Relaxed point defects in Sr4Li4Sb3As (Pm)

Each is one defect in a periodic cell, named by the atoms that it adds and removes. Nearby atoms may have rearranged, and its site needn't be the most stable one. Unless it was free, the lattice is the bulk crystal's, which may come from another functional.

One interstitial Sb atom (As4Li16Sb13Sr16, charge -1), loosely relaxed in r2SCAN+rVV10:
49
Lattice="-7.9022 0 -8.3428 7.9461 0 -8.3566 7.9241 -9.4685 -0.0069" pbc="T T T"
Li 5.232 -4.743 -15.176
Li 2.849 -2.394 -14.04
As 5.718 -7.116 -13.785
Sr -0.051 -0.079 -12.902
Sr 4.039 -4.711 -12.268
Sr -3.875 -0.029 -12.264
Sr 4.047 -0.049 -12.235
Sb 9.581 -7.103 -11.368
Sb 1.925 -7.102 -11.331
Sb 1.782 -2.415 -11.308
Li 6.584 -7.105 -11.232
Li -1.198 -2.458 -11.103
Li 6.7 -2.289 -11.12
Li 9.176 -4.659 -9.915
Li 1.27 -0.093 -9.9
Li 1.248 -4.743 -9.799
Sb 6.162 -4.691 -9.761
Sb -1.762 -0.062 -9.733
Sb -1.666 -4.684 -9.451
Sb 6.246 -0.056 -9.464
Sr 11.953 -7.098 -8.991
Sr 3.907 -7.103 -8.829
Sr -3.988 -2.421 -8.783
Sr 3.945 -2.334 -8.769
Sr 8.078 -7.101 -8.303
Sr 7.859 -2.428 -7.874
Sr -0.077 -2.306 -7.839
Sr -0.07 -7.105 -7.623
Sb 10.162 -9.445 -7.114
Sb 10.162 -4.756 -7.112
Sb 2.206 -4.702 -7.043
Li 5.213 -4.606 -6.984
Li -2.756 -0.211 -7.002
Sb -5.725 -0.038 -7.048
Li 13.137 -9.461 -6.839
Sb 5.787 -7.197 -6.237
Li 10.828 -7.11 -5.778
Li 2.816 -7.107 -5.674
Li 2.786 -2.325 -5.701
As 5.731 -2.415 -5.474
As -2.191 -2.338 -5.444
Sr 7.806 -9.28 -4.57
Sr 7.812 -4.917 -4.578
Sr -0.09 -4.669 -4.553
Sr 3.938 -4.592 -3.89
As 5.621 -6.97 -3.701
Sb 1.722 -2.295 -2.945
Li 7.317 -7.117 -2.137
Li 9.146 -9.459 -1.448

One interstitial Sb atom (As4Li16Sb13Sr16, charge -3), relaxed in r2SCAN+rVV10:
49
Lattice="-7.9022 0 -8.3428 7.9461 0 -8.3566 7.9241 -9.4685 -0.0069" pbc="T T T"
Li 5.288 -4.74 -15.281
As 5.717 -7.24 -14.28
Li 2.929 -2.182 -14.188
Sr 7.81 -9.198 -12.902
Sr 3.393 -4.653 -12.731
Sr 4.054 -0.034 -12.254
Sr 4.089 -9.372 -12.235
Sb 1.671 -7.163 -11.441
Sb 1.661 -2.25 -11.411
Sb 9.778 -7.057 -11.322
Li -1.257 -2.257 -11.175
Sb 5.661 -4.892 -11.088
Li 7.042 -2.65 -10.633
Li 7.196 -6.864 -10.396
Li 1.231 -4.728 -10
Li 9.186 -9.39 -9.854
Li 9.112 -4.728 -9.789
Sb -1.699 -4.727 -9.744
Sb 6.22 -0.129 -9.741
Sb 6.215 -9.351 -9.64
Sr 4.069 -6.872 -8.969
Sr 4.085 -2.633 -9.006
Sr 11.943 -7.139 -8.768
Sr -3.909 -2.323 -8.743
Sb 6.695 -4.741 -8.379
Sr -0.053 -7.117 -8.089
Sr -0.05 -2.344 -8.055
Sr 7.94 -2.125 -7.519
Sr 7.958 -7.293 -7.368
Sb 10.234 -4.714 -7.281
Sb 2.222 -4.727 -7.178
Sb 2.271 -9.304 -7.116
Sb 2.283 -0.145 -7.135
Li 5.182 -9.35 -6.91
Li 5.164 -0.129 -6.942
Li 5.016 -4.744 -6.507
Li 10.897 -7.241 -5.843
As -2.245 -2.275 -5.828
Li 2.918 -7.044 -5.719
Li 2.939 -2.398 -5.722
As 5.637 -7.16 -5.285
As 5.659 -2.259 -5.292
Sr -0.098 -4.757 -4.819
Sr 7.719 -4.693 -4.709
Sr -0.129 -0.239 -4.557
Sr 3.982 -4.72 -3.742
Sb 1.815 -2.385 -2.963
Li 6.649 -7.173 -2.861
Li 1.249 -0.037 -1.547

One interstitial Sb atom (As4Li16Sb13Sr16, charge +2, atomic moments summing to 0.5 μB), relaxed in r2SCAN+rVV10:
49
Lattice="-7.9022 0 -8.3428 7.9461 0 -8.3566 7.9241 -9.4685 -0.0069" pbc="T T T"
Li 5.326 -4.732 -15.222
Li 2.761 -2.451 -14.085
As 5.791 -7.111 -13.901
Sr 0.014 -0.046 -12.98
Sr 4.081 -9.462 -12.311
Sr 4.079 -4.748 -12.29
Sr 4.112 -0.422 -12.282
Sb 1.847 -7.106 -11.294
Li 6.426 -7.112 -11.27
Sb 9.631 -7.13 -11.314
Sb 1.807 -2.414 -11.249
Li 6.741 -2.399 -11.137
Li -1.163 -2.335 -11.141
Li 9.269 -4.692 -9.881
Li 1.329 -0.082 -9.855
Li 1.342 -4.768 -9.817
Sb 6.22 -9.448 -9.725
Sb 6.231 -4.767 -9.735
Sb -1.657 -4.701 -9.687
Sb 6.26 -0.045 -9.655
Sr 3.953 -7.099 -8.752
Sr -3.929 -2.39 -8.746
Sr 3.998 -2.353 -8.707
Sr 11.986 -7.118 -8.649
Sr 7.978 -7.103 -8.101
Sr -0.031 -2.354 -7.975
Sr 7.939 -2.394 -7.992
Sr 0 -7.101 -7.895
Sb 10.138 -9.447 -7.091
Sb 10.166 -4.764 -7.11
Sb 2.258 -4.711 -7.043
Li 5.315 -4.601 -6.957
Sb -5.648 -0.02 -7.045
Li -2.669 -0.137 -6.925
Li 5.347 -0.004 -6.877
Li 10.72 -7.106 -5.676
Li 2.558 -2.286 -5.721
Li 2.76 -7.104 -5.625
Sb 5.706 -7.106 -5.593
As 5.872 -2.306 -5.579
As -2.116 -2.432 -5.548
Sr -0.033 -4.71 -4.612
Sr 7.982 -4.686 -4.565
Sr 0.034 -0.043 -4.548
Sr 4.08 -4.234 -4.019
As 4.339 -7.033 -3.278
Sb 1.757 -2.319 -2.899
Li 6.896 -7.115 -2.611
Li 9.233 -9.441 -1.469

One interstitial Sb atom (As4Li16Sb13Sr16, charge -2, atomic moments summing to 0.3 μB), relaxed in r2SCAN+rVV10:
49
Lattice="-7.9022 0 -8.3428 7.9461 0 -8.3566 7.9241 -9.4685 -0.0069" pbc="T T T"
Li 5.285 -4.729 -15.321
As 5.711 -7.198 -14.25
Li 2.937 -2.18 -14.192
Sr 7.818 -9.215 -12.911
Sr 3.446 -4.646 -12.743
Sr 4.057 -0.035 -12.254
Sr 4.083 -9.375 -12.24
Sb 1.677 -7.146 -11.442
Sb 1.672 -2.264 -11.406
Sb 9.772 -7.06 -11.32
Li -1.25 -2.266 -11.178
Sb 5.644 -4.908 -10.986
Li 7.023 -2.628 -10.654
Li 7.183 -6.921 -10.471
Li 1.24 -4.728 -9.994
Li 9.195 -9.409 -9.862
Li 9.136 -4.731 -9.781
Sb -1.702 -4.724 -9.745
Sb 6.213 -0.122 -9.722
Sb 6.216 -9.36 -9.645
Sr 4.069 -2.605 -8.977
Sr 4.041 -6.903 -8.943
Sr 11.944 -7.143 -8.77
Sr -3.912 -2.316 -8.753
Sb 6.693 -4.731 -8.428
Sr -0.055 -7.112 -8.086
Sr -0.048 -2.348 -8.047
Sr 7.946 -2.108 -7.53
Sr 7.968 -7.312 -7.418
Sb 10.22 -4.711 -7.264
Sb 2.217 -4.728 -7.163
Sb 2.269 -9.305 -7.123
Sb 2.283 -0.14 -7.123
Li 5.182 -9.361 -6.906
Li 5.164 -0.111 -6.931
Li 5.005 -4.745 -6.52
Li 10.888 -7.229 -5.834
As -2.247 -2.28 -5.817
Li 2.921 -7.052 -5.717
Li 2.937 -2.397 -5.718
As 5.649 -7.156 -5.303
As 5.663 -2.271 -5.311
Sr -0.102 -4.752 -4.801
Sr 7.723 -4.697 -4.699
Sr -0.124 -0.226 -4.547
Sr 3.978 -4.721 -3.75
Sb 1.802 -2.388 -2.959
Li 6.65 -7.164 -2.859
Li 1.255 -0.029 -1.544

One interstitial Li atom (As4Li17Sb12Sr16, charge +1), relaxed in r2SCAN+rVV10:
49
Lattice="-7.9022 0 -8.3428 7.9461 0 -8.3566 7.9241 -9.4685 -0.0069" pbc="T T T"
Li 5.287 -4.691 -15.161
Li 3.353 -2.372 -14.078
As 5.739 -7.075 -13.845
Li 0.93 -2.371 -13.82
Sr 7.843 -9.245 -12.823
Sr 11.927 -9.425 -12.216
Sr 4.004 -4.783 -12.21
Sr -3.877 -0.015 -12.242
Sb 1.803 -2.367 -11.259
Sb 1.802 -7.139 -11.201
Sb 9.726 -7.062 -11.208
Li -1.19 -2.36 -11.175
Li 6.538 -2.362 -11.214
Li 6.561 -7.048 -11.088
Li 9.201 -9.466 -9.806
Li 1.283 -4.747 -9.801
Li 9.206 -4.741 -9.823
Sb 6.163 -9.463 -9.665
Sb 14.051 -9.46 -9.681
Sb -1.762 -4.737 -9.657
Sb 6.126 -4.743 -9.678
Sr -3.987 -2.363 -8.782
Sr 3.92 -2.364 -8.704
Sr 3.94 -7.13 -8.643
Sr 11.86 -7.068 -8.646
Sr 7.811 -2.37 -8.188
Sr -0.07 -7.105 -7.938
Sr 7.853 -7.096 -7.94
Sr -0.073 -2.368 -7.95
Sb 2.213 -4.735 -7.02
Sb 10.076 -4.645 -6.96
Sb -5.776 -0.088 -6.954
Sb 2.211 0 -7.02
Li 5.301 -4.7 -6.836
Li -2.661 -0.033 -6.804
Li 5.303 -0.021 -6.837
Li 2.77 -7.108 -5.617
Li 10.693 -7.106 -5.619
Li 2.643 -2.372 -5.635
As 5.716 -7.129 -5.493
As -2.089 -2.366 -5.479
As 5.983 -2.366 -5.508
Sr 7.885 -9.463 -4.547
Sr 7.817 -4.954 -4.468
Sr -0.041 -4.735 -4.541
Sr 4.024 -4.723 -3.898
Sb 1.764 -2.368 -2.914
Li 6.53 -7.149 -2.739
Li 1.261 -0.004 -1.464

One interstitial Sr atom (As4Li16Sb12Sr17, charge +2), relaxed in r2SCAN+rVV10:
49
Lattice="-7.9022 0 -8.3428 7.9461 0 -8.3566 7.9241 -9.4685 -0.0069" pbc="T T T"
Li 5.306 -4.806 -15.059
As 5.838 -7.086 -13.802
Li 2.678 -2.383 -13.825
Sr -0.042 -0.073 -12.841
Sr 3.928 -9.011 -12.348
Sr 11.976 -9.459 -12.186
Sr 4.05 -4.773 -12.18
Sr -2.974 -2.38 -11.273
Sb 1.958 -2.38 -11.185
Sb 9.645 -7.2 -11.132
Li 6.676 -7.132 -11.07
Sb 1.726 -7.027 -11.128
Li 6.537 -2.375 -11.096
Li -0.399 -2.373 -10.336
Li 9.268 -4.768 -9.742
Li 1.336 -4.696 -9.692
Li 1.332 -0.072 -9.692
Li -6.566 0.001 -9.734
Sb 14.088 -9.453 -9.639
Sb 6.161 -4.771 -9.627
Sb -1.757 -4.713 -9.566
Sb -1.759 -0.038 -9.567
Sr 3.939 -7.105 -8.572
Sr 11.862 -7.117 -8.583
Sr 3.981 -2.373 -8.595
Sr -3.993 -2.375 -8.229
Sr 7.865 -2.375 -8.003
Sr -0.083 -7.12 -7.911
Sr 7.839 -7.106 -7.914
Sr -0.038 -2.382 -7.51
Sb 10.08 -4.736 -6.957
Sb 10.109 -9.453 -6.931
Sb 2.187 -4.773 -6.924
Sb -5.765 -0.017 -6.941
Li 13.235 -9.461 -6.833
Li 5.306 -4.748 -6.822
Li 5.281 -9.415 -6.708
As 5.747 -2.37 -5.682
Li 2.363 -7.223 -5.583
Li 10.284 -7.009 -5.592
Li 2.855 -2.388 -5.558
As 5.826 -7.132 -5.442
As -2.239 -2.383 -5.369
Sr 7.86 -4.681 -4.499
Sr 7.867 -9.458 -4.413
Sr -0.06 -4.766 -4.403
Sr 3.899 -5.219 -3.981
Sb 1.807 -2.382 -2.833
Li 6.66 -7.089 -2.722

One interstitial Sr atom (As4Li16Sb12Sr17, charge +1, atomic moments summing to 0.3 μB), relaxed in r2SCAN+rVV10:
49
Lattice="-7.9022 0 -8.3428 7.9461 0 -8.3566 7.9241 -9.4685 -0.0069" pbc="T T T"
Li 5.312 -4.815 -15.043
As 5.845 -7.099 -13.783
Li 2.686 -2.375 -13.833
Sr -0.058 -0.124 -12.828
Sr 3.92 -9.027 -12.346
Sr 11.97 -9.451 -12.183
Sr 4.045 -4.778 -12.181
Sr -2.924 -2.356 -11.312
Sb 1.988 -2.376 -11.175
Li 6.665 -7.153 -11.074
Sb 9.654 -7.195 -11.128
Sb 1.734 -7.03 -11.121
Li 6.511 -2.377 -11.097
Li -0.39 -2.434 -10.339
Li 1.359 -9.466 -9.739
Li 9.289 -4.762 -9.748
Li 1.34 -4.697 -9.683
Li 1.328 -0.077 -9.688
Sb 14.09 -9.443 -9.648
Sb 6.16 -4.779 -9.634
Sb -1.748 -0.041 -9.554
Sb -1.772 -4.72 -9.532
Sr 3.939 -7.114 -8.566
Sr 11.867 -7.101 -8.568
Sr 3.978 -2.367 -8.595
Sr -3.983 -2.394 -8.261
Sr 7.866 -2.374 -8.012
Sr -0.089 -7.109 -7.908
Sr 7.838 -7.1 -7.911
Sr -0.055 -2.39 -7.504
Sb 10.071 -4.729 -6.953
Sb 10.093 -9.447 -6.928
Sb 2.188 -4.775 -6.917
Sb -5.768 -0.021 -6.942
Li 13.243 -9.45 -6.849
Li 5.319 -4.743 -6.832
Li 5.28 -9.428 -6.708
As 5.724 -2.345 -5.766
Li 2.351 -7.222 -5.571
Li 10.256 -7.005 -5.579
Li 2.856 -2.379 -5.568
As 5.823 -7.13 -5.448
As -2.241 -2.377 -5.361
Sr 7.84 -4.63 -4.473
Sr 7.86 -9.458 -4.409
Sr -0.059 -4.778 -4.405
Sr 3.927 -5.197 -3.967
Sb 1.821 -2.385 -2.841
Li 6.655 -7.071 -2.723

As in place of one Li atom (As5Li15Sb12Sr16, charge +2), relaxed in r2SCAN+rVV10:
48
Lattice="-7.9022 0 -8.3428 7.9461 0 -8.3566 7.9241 -9.4685 -0.0069" pbc="T T T"
Li 5.28 -4.73 -15.179
Li 2.898 -2.355 -14.036
As 5.776 -7.111 -13.836
Sr -0.036 -0.001 -13.035
Sr 4.1 -4.752 -12.242
Sr -3.867 -0.012 -12.222
Sr 4.109 -0.008 -12.227
Sb 1.827 -7.082 -11.285
Sb 9.708 -7.14 -11.268
Li 6.626 -7.08 -11.163
Li -1.295 -2.387 -11.161
Sb 1.789 -2.367 -11.245
Li 6.677 -2.36 -11.113
Li 1.24 -4.753 -9.78
Li 9.17 -4.725 -9.787
As 1.185 -0.034 -9.84
Sb 14.106 -9.461 -9.658
Sb -1.729 -4.727 -9.659
Sb 6.191 -4.742 -9.657
Sb -1.74 0 -9.669
Sr 3.951 -7.056 -8.712
Sr 11.915 -7.086 -8.696
Sr -3.964 -2.407 -8.706
Sr 4.01 -2.377 -8.668
Sr -0.053 -7.103 -7.918
Sr 7.85 -7.074 -7.865
Sr -0.071 -2.399 -7.859
Sr 7.885 -2.372 -7.944
Sb -5.662 -0.002 -7.055
Sb 10.172 -9.457 -6.993
Sb 2.212 -4.733 -7.002
Sb 10.153 -4.727 -7.03
Li 5.254 -9.463 -6.812
Li 13.188 -9.463 -6.847
Li 5.257 -4.737 -6.822
Li 2.881 -7.133 -5.67
Li 10.764 -7.072 -5.633
Li 2.822 -2.398 -5.627
As 5.742 -7.107 -5.469
As -2.176 -2.369 -5.463
As 5.754 -2.364 -5.5
Sr 7.876 -4.765 -4.586
Sr -0.053 -4.705 -4.56
Sr -0.034 0 -4.532
Sr 4.069 -4.712 -3.886
Sb 1.785 -2.381 -2.888
Li 6.657 -7.098 -2.77
Li 9.187 -9.458 -1.473

As in place of one Li atom (As5Li15Sb12Sr16, charge -2), relaxed in r2SCAN+rVV10:
48
Lattice="-7.9022 0 -8.3428 7.9461 0 -8.3566 7.9241 -9.4685 -0.0069" pbc="T T T"
Li 5.245 -4.767 -15.137
As 5.759 -7.077 -13.876
Li 2.679 -2.42 -13.943
Sr 7.87 -9.422 -12.898
Sr 4.038 -9.442 -12.268
Sr 4.022 -4.804 -12.151
Sb 9.755 -7.076 -11.287
Sb 1.793 -2.346 -11.271
Sb 1.808 -7.105 -11.222
Li 6.677 -7.028 -11.167
Li -1.28 -2.333 -11.178
Li 6.718 -2.401 -11.053
Sb 6.229 -9.385 -9.93
Li 9.264 -9.429 -9.895
Sb 14.053 -9.443 -9.755
Li 9.166 -4.761 -9.795
Li 1.287 -4.737 -9.825
Sb 6.165 -4.779 -9.598
Sb -1.769 -4.68 -9.626
Sr 11.86 -7.08 -8.766
Sr 3.958 -2.337 -8.775
Sr -3.924 -2.187 -8.61
Sr 4.041 -7.296 -8.502
Sr -0.106 -7.063 -7.966
Sr 0.003 -2.327 -8.041
Sr 7.814 -2.359 -7.935
Sr 7.762 -7.24 -7.818
Sb 10.217 -9.449 -7.069
Sb 2.214 -4.717 -7.073
Sb 10.107 -4.736 -7.051
Sb 1.975 -9.449 -7.025
Li 13.193 -9.422 -6.863
Li 5.226 -4.649 -6.795
As -2.054 -0.755 -6.726
Li 10.751 -7.085 -5.67
Li 2.842 -2.364 -5.674
Li 2.711 -7.021 -5.608
As 5.728 -2.309 -5.514
As 5.726 -6.774 -5.381
As -2.18 -2.691 -5.14
Sr 0.03 -4.751 -4.564
Sr 7.887 -4.705 -4.555
Sr -0.036 -0.024 -4.605
Sr 4.161 -9.43 -4.248
Sr 4.035 -4.661 -3.837
Sb 1.784 -2.342 -2.885
Li 6.612 -7.042 -2.819
Li 9.105 -9.462 -1.499

As in place of one Li atom (As5Li15Sb12Sr16, charge -4), loosely relaxed in r2SCAN+rVV10:
48
Lattice="-7.9022 0 -8.3428 7.9461 0 -8.3566 7.9241 -9.4685 -0.0069" pbc="T T T"
Li 5.249 -4.809 -15.096
As 5.763 -7.141 -13.907
Li 2.744 -2.477 -13.922
Sr 7.894 -9.466 -12.934
Sr -3.891 -0.01 -12.295
Sr 4.044 -4.837 -12.129
Sb 9.746 -7.09 -11.281
Sb 1.826 -2.377 -11.275
Sb 1.808 -7.123 -11.203
Li 6.645 -7.085 -11.217
Li -1.278 -2.39 -11.241
Li 6.628 -2.453 -11.135
Sb -1.654 -0.016 -10.132
Li 1.346 -0.009 -9.914
Sb 14.042 -9.466 -9.764
Li 9.174 -4.781 -9.791
Li 1.24 -4.698 -9.786
Sb 6.16 -4.813 -9.593
Sb -1.777 -4.659 -9.556
Sr 11.87 -7.096 -8.754
Sr 3.96 -2.377 -8.734
Sr 4.14 -7.4 -8.465
Sr -3.752 -2.07 -8.415
Sr -0.106 -7.076 -7.971
Sr 7.822 -2.399 -7.983
Sr 7.76 -7.273 -7.896
Sr -0.182 -2.195 -7.882
Sb 10.119 -4.757 -7.053
Sb 2.174 -4.716 -7.066
Sb 2.303 -0.002 -7.069
Sb -5.962 -0.001 -7.028
Li 13.221 -9.454 -6.885
As 5.9 -9.423 -6.91
Li 5.221 -4.687 -6.742
Li 10.727 -7.104 -5.661
Li 2.789 -2.39 -5.658
Li 2.739 -6.991 -5.581
As 5.726 -2.354 -5.586
As 5.72 -6.641 -5.17
As -2.198 -2.805 -5.215
Sr -0.026 -4.758 -4.563
Sr 7.917 -4.72 -4.562
Sr -0.099 0 -4.631
Sr 4.228 -9.459 -4.33
Sr 4.015 -4.625 -3.752
Li 6.6 -6.991 -2.769
Sb 1.773 -2.348 -2.846
Li 1.192 -0.007 -1.506

As in place of one Li atom (As5Li15Sb12Sr16, charge +1, atomic moments summing to 0.4 μB), relaxed in r2SCAN+rVV10:
48
Lattice="-7.9022 0 -8.3428 7.9461 0 -8.3566 7.9241 -9.4685 -0.0069" pbc="T T T"
Li 5.267 -4.733 -15.194
Li 2.895 -2.371 -14.031
As 5.776 -7.095 -13.824
Sr -0.045 -0.003 -12.891
Sr 4.083 -4.742 -12.239
Sr -3.893 -0.015 -12.207
Sr 4.092 -0.01 -12.217
Sb 1.805 -7.079 -11.276
Sb 9.708 -7.072 -11.326
Sb 1.765 -2.424 -11.283
Li 6.582 -7.067 -11.174
Li -1.337 -2.406 -11.167
Li 6.681 -2.362 -11.102
Li 1.225 -4.754 -9.778
Li 9.16 -4.716 -9.789
As 1.701 -0.027 -9.849
Sb 6.184 -4.739 -9.655
Sb -1.835 -0.002 -9.677
Sb 14.124 -9.463 -9.65
Sb -1.745 -4.738 -9.649
Sr 3.933 -7.076 -8.707
Sr 11.894 -7.123 -8.713
Sr -3.982 -2.392 -8.697
Sr 3.993 -2.345 -8.682
Sr 7.873 -7.187 -7.986
Sr -0.051 -2.283 -7.971
Sr -0.063 -7.101 -7.886
Sr 7.876 -2.367 -7.913
Sb 10.142 -4.755 -7.047
Sb 2.199 -4.709 -7.027
Sb -5.714 -0.001 -7.004
Sb 10.196 -9.455 -6.885
Li 5.225 -9.461 -6.821
Li 13.201 -9.458 -6.801
Li 5.253 -4.74 -6.841
Li 2.873 -7.116 -5.666
Li 10.771 -7.072 -5.62
Li 2.819 -2.405 -5.621
As 5.751 -7.114 -5.497
As -2.174 -2.36 -5.486
As 5.752 -2.382 -5.49
Sr 7.869 -4.801 -4.617
Sr -0.066 -4.671 -4.589
Sr -0.052 -0.001 -4.527
Sr 4.062 -4.722 -3.891
Sb 1.764 -2.381 -2.873
Li 6.658 -7.094 -2.761
Li 9.192 -9.458 -1.451

As in place of one Li atom (As5Li15Sb12Sr16, charge -1, atomic moments summing to 0.5 μB), relaxed in r2SCAN+rVV10:
48
Lattice="-7.9022 0 -8.3428 7.9461 0 -8.3566 7.9241 -9.4685 -0.0069" pbc="T T T"
Li 5.24 -4.787 -15.183
Li 2.636 -2.412 -13.95
As 5.758 -7.076 -13.863
Sr 7.869 -9.44 -12.899
Sr 4.039 -9.453 -12.253
Sr 4.023 -4.786 -12.187
Sb 9.733 -7.083 -11.275
Sb 1.805 -2.357 -11.266
Sb 1.818 -7.103 -11.218
Li -1.279 -2.368 -11.165
Li 6.673 -7.041 -11.143
Li 6.712 -2.374 -11.097
Sb 6.246 -9.444 -9.859
Li 9.284 -9.449 -9.881
Sb 14.048 -9.454 -9.757
Li 1.29 -4.741 -9.817
Li 9.176 -4.748 -9.801
Sb 6.158 -4.775 -9.635
Sb -1.763 -4.681 -9.622
Sr 11.865 -7.091 -8.765
Sr 3.963 -2.349 -8.764
Sr -3.96 -2.208 -8.578
Sr 4.021 -7.291 -8.506
Sr -0.105 -7.075 -7.964
Sr 0.02 -2.334 -7.987
Sr 7.821 -7.205 -7.854
Sr 7.807 -2.369 -7.944
Sb 10.227 -9.459 -7.06
Sb 2.214 -4.722 -7.06
Sb 1.971 -9.457 -7.016
Sb 10.112 -4.742 -7.047
Li 13.189 -9.439 -6.862
Li 5.224 -4.675 -6.813
As -2.049 -0.492 -6.793
Li 10.764 -7.094 -5.666
Li 2.852 -2.373 -5.662
Li 2.682 -7.033 -5.611
As 5.735 -2.336 -5.486
As 5.723 -6.846 -5.398
As -2.169 -2.574 -5.319
Sr 7.939 -9.456 -4.594
Sr 0.014 -4.748 -4.559
Sr 7.888 -4.718 -4.551
Sr 4.085 -9.424 -4.17
Sr 4.032 -4.674 -3.836
Sb 1.782 -2.348 -2.879
Li 6.623 -7.058 -2.798
Li 9.108 -9.466 -1.486

As in place of one Li atom (As5Li15Sb12Sr16, charge -3, atomic moments summing to 0.4 μB), loosely relaxed in r2SCAN+rVV10:
48
Lattice="-7.9022 0 -8.3428 7.9461 0 -8.3566 7.9241 -9.4685 -0.0069" pbc="T T T"
Li 5.259 -4.772 -15.101
As 5.758 -7.129 -13.878
Li 2.708 -2.457 -13.926
Sr -0.023 0.001 -12.893
Sr -3.91 -0.012 -12.28
Sr 4.05 -4.81 -12.151
Sb 9.745 -7.094 -11.258
Sb 1.823 -2.386 -11.268
Sb 1.796 -7.127 -11.217
Li 6.628 -7.075 -11.206
Li -1.272 -2.414 -11.217
Li 6.648 -2.423 -11.12
Sb -1.672 -0.029 -10.053
Li 1.388 -0.024 -9.888
Li 1.24 -4.718 -9.785
Li 9.207 -4.742 -9.797
Sb 6.114 -0.006 -9.739
Sb 6.157 -4.805 -9.595
Sb -1.768 -4.663 -9.55
Sr 11.888 -7.094 -8.74
Sr 3.963 -2.388 -8.729
Sr 4.052 -7.33 -8.529
Sr -3.818 -2.11 -8.456
Sr 7.812 -2.397 -7.957
Sr 7.837 -7.192 -7.947
Sr -0.112 -7.085 -7.943
Sr -0.153 -2.241 -7.872
As 5.919 -9.359 -7.209
Sb 2.178 -4.724 -7.051
Sb 2.301 -0.005 -7.064
Sb 10.132 -4.743 -7.046
Sb -5.95 0.001 -7.005
Li 13.212 -9.464 -6.864
Li 5.222 -4.733 -6.745
Li 10.735 -7.104 -5.657
Li 2.731 -7.013 -5.578
Li 2.802 -2.395 -5.647
As 5.731 -2.38 -5.533
As 5.728 -6.762 -5.164
As -2.174 -2.702 -5.222
Sr 7.802 -9.452 -4.711
Sr 7.902 -4.745 -4.557
Sr -0.024 -4.745 -4.542
Sr -3.729 0 -4.286
Sr 4.035 -4.65 -3.757
Sb 1.775 -2.343 -2.856
Li 6.62 -7.028 -2.738
Li 1.161 -0.009 -1.513

As in place of one Sr atom (As5Li16Sb12Sr15, charge +1), relaxed in r2SCAN+rVV10:
48
Lattice="-7.9022 0 -8.3428 7.9461 0 -8.3566 7.9241 -9.4685 -0.0069" pbc="T T T"
Li 5.338 -4.718 -15.227
As 5.814 -7.115 -13.9
Li 3.08 -2.113 -13.86
Sr 0.014 -0.01 -12.97
Sr 4.097 -4.78 -12.318
Sr -3.863 -0.003 -12.278
As 11.536 -9.453 -11.584
Sb 1.785 -7.086 -11.274
Li 6.505 -2.39 -11.267
Sb 9.845 -7.206 -11.237
Li 6.578 -7.142 -11.204
Li -1.377 -2.319 -11.198
Sb 1.971 -2.242 -11.211
Li 1.515 -9.462 -9.894
Sb 13.813 -9.463 -9.899
Li 1.361 -4.752 -9.76
Sb -1.683 -4.702 -9.753
Li 9.283 -4.74 -9.781
Sb 6.213 -9.467 -9.749
Li 9.181 -9.467 -9.749
Sb 6.238 -4.772 -9.745
Sr 4.007 -7.135 -8.676
Sr 11.906 -7.043 -8.657
Sr -3.912 -2.323 -8.664
Sr 3.993 -2.421 -8.619
Sr -0.041 -7.07 -7.999
Sr 7.894 -2.396 -8.028
Sr 7.85 -7.121 -7.929
Sr -0.068 -2.345 -7.941
Sb -5.807 -0.003 -7.143
Sb 10.144 -9.465 -7.04
Sb 2.237 -4.764 -7.029
Sb 10.175 -4.696 -7.025
Li 13.151 -9.456 -6.854
Li 5.334 -4.75 -6.874
Li 4.947 -9.464 -6.241
Li 10.665 -7.112 -5.654
As 5.809 -7.002 -5.556
As -2.108 -2.469 -5.556
Li 2.716 -2.368 -5.643
As 5.79 -2.348 -5.561
Li 3.051 -7.375 -5.511
Sr -0.012 -4.734 -4.602
Sr 7.915 -4.721 -4.603
Sr -0.127 -0.005 -4.586
Sr 4.068 -4.701 -3.982
Li 6.535 -7.067 -2.915
Sb 1.769 -2.384 -2.896

As in place of one Sr atom (As5Li16Sb12Sr15, charge -1), relaxed in r2SCAN+rVV10:
48
Lattice="-7.9022 0 -8.3428 7.9461 0 -8.3566 7.9241 -9.4685 -0.0069" pbc="T T T"
Li 5.275 -4.675 -15.151
Li 2.57 -2.347 -13.978
As 5.676 -7.005 -13.907
As 0.117 -1.352 -13.286
Sr 7.828 -4.827 -12.723
Sr 4.137 -9.386 -12.199
Sr 11.919 -9.426 -12.24
Li 7.47 -8.367 -12.241
Sr 4.074 -4.736 -12.221
Sb 1.788 -7.058 -11.222
Sb 9.791 -7.049 -11.181
Sb 1.768 -2.364 -11.188
Li 6.647 -2.306 -11.085
Li -1.235 -2.161 -11.06
Li 9.079 -9.444 -9.908
Li 1.2 -4.747 -9.77
Li 9.263 -4.682 -9.773
Sb 14.088 -9.425 -9.63
Sb -1.739 -4.677 -9.628
Sb 6.122 -4.622 -9.595
Sb 6.133 -9.435 -9.534
Sr 3.969 -7.032 -8.705
Sr 11.898 -7.089 -8.621
Sr -3.967 -2.31 -8.639
Sr 3.947 -2.285 -8.596
Sr 7.839 -7.048 -8.05
Sr 7.884 -2.329 -7.903
Sr -0.074 -7.087 -7.804
Sr -0.113 -2.327 -7.826
Sb 2.244 -9.393 -7.018
Sb 10.088 -9.432 -6.997
Sb 2.183 -4.677 -6.963
Sb 10.13 -4.704 -7.02
Li 5.272 -9.404 -6.789
Li 5.256 -4.75 -6.806
Li 13.393 -9.388 -6.729
Li 2.776 -7.055 -5.592
Li 10.689 -7.073 -5.621
As 5.762 -7.052 -5.464
As 5.618 -2.394 -5.455
Li 2.592 -2.311 -5.53
As -2.177 -2.333 -5.394
Sr 7.88 -4.703 -4.571
Sr 7.879 -9.405 -4.517
Sr 4.016 -4.711 -3.818
Sb 1.772 -2.314 -2.844
Li 6.642 -7.041 -2.721
Li 9.184 -9.424 -1.436
